Relaxed structures: Fr2NbSeBr5

In Fr2NbSeBr5, every Br atom was replaced by Cl or I. Each began in the structure of Fr2NbSeBr5, and the atoms and the lattice relaxed within its symmetry.

Fr2NbSeBr5 (I4mm), relaxed in r2SCAN+D3(BJ)-ATM:
{"group": "I4mm", "cell": {"a": 7.636, "c": 11.012}, "sites": [["Br", "2a", 0, 0, 0.4782], ["Br", "8c", 0.238, 0.238, 0.2494], ["Fr", "4b", 0, 0.5, 0.499], ["Nb", "2a", 0, 0, 0.2249], ["Se", "2a", 0, 0, 0.0141]]}

Fr2NbSeCl5 (I4mm), relaxed in PBEsol:
{"group": "I4mm", "cell": {"a": 7.38, "c": 10.518}, "sites": [["Cl", "2a", 0, 0, 0.4722], ["Cl", "8c", 0.2296, 0.2296, 0.2516], ["Fr", "4b", 0, 0.5, 0.4992], ["Nb", "2a", 0, 0, 0.229], ["Se", "2a", 0, 0, 0.0069]]}

Fr2NbSeCl5 (I4mm), relaxed in r2SCAN+D3(BJ)-ATM:
{"group": "I4mm", "cell": {"a": 7.447, "c": 10.513}, "sites": [["Cl", "2a", 0, 0, 0.4748], ["Cl", "8c", 0.229, 0.229, 0.2512], ["Fr", "4b", 0, 0.5, 0.499], ["Nb", "2a", 0, 0, 0.2284], ["Se", "2a", 0, 0, 0.0068]]}

Fr2NbSeI5 (I4mm), relaxed in PBEsol:
{"group": "I4mm", "cell": {"a": 7.944, "c": 11.56}, "sites": [["Fr", "4b", 0, 0.5, 0.4985], ["I", "2a", 0, 0, 0.4821], ["I", "8c", 0.2466, 0.2466, 0.2484], ["Nb", "2a", 0, 0, 0.2203], ["Se", "2a", 0, 0, 0.0199]]}

Fr2NbSeI5 (I4mm), relaxed in r2SCAN+D3(BJ)-ATM:
{"group": "I4mm", "cell": {"a": 8.085, "c": 11.7}, "sites": [["Fr", "4b", 0, 0.5, 0.4979], ["I", "2a", 0, 0, 0.4828], ["I", "8c", 0.2444, 0.2444, 0.2479], ["Nb", "2a", 0, 0, 0.2202], ["Se", "2a", 0, 0, 0.0225]]}

Fr2NbSeI5 (I4mm), held on the lattice of Fr2NbSeBr5, relaxed in HSE06:
{"group": "I4mm", "cell": {"a": 7.831, "c": 11.336}, "sites": [["Fr", "4b", 0, 0.5, 0.4985], ["I", "2a", 0, 0, 0.485], ["I", "8c", 0.249, 0.249, 0.2488], ["Nb", "2a", 0, 0, 0.2191], ["Se", "2a", 0, 0, 0.0166]]}

Fr2NbSeI5 (I4mm), held on the lattice of Fr2NbSeBr5, relaxed in PBEsol:
{"group": "I4mm", "cell": {"a": 7.554, "c": 10.948}, "sites": [["Fr", "4b", 0, 0.5, 0.4992], ["I", "2a", 0, 0, 0.4906], ["I", "8c", 0.2447, 0.2447, 0.7502], ["Nb", "2a", 0, 0, 0.2174], ["Se", "2a", 0, 0, 0.0054]]}

Fr2NbSeI5 (I4mm), held on the lattice of Fr2NbSeBr5, relaxed in r2SCAN:
{"group": "I4mm", "cell": {"a": 7.727, "c": 11.18}, "sites": [["Fr", "4b", 0, 0.5, 0.4987], ["I", "2a", 0, 0, 0.4893], ["I", "8c", 0.2478, 0.2478, 0.7494], ["Nb", "2a", 0, 0, 0.2179], ["Se", "2a", 0, 0, 0.0108]]}

Fr2NbSeI5 (I4mm), held on the lattice of Fr2NbSeBr5, relaxed in r2SCAN+D3(BJ)-ATM:
{"group": "I4mm", "cell": {"a": 7.633, "c": 11.033}, "sites": [["Fr", "4b", 0, 0.5, 0.4989], ["I", "2a", 0, 0, 0.4909], ["I", "8c", 0.2459, 0.2459, 0.7499], ["Nb", "2a", 0, 0, 0.2172], ["Se", "2a", 0, 0, 0.0074]]}
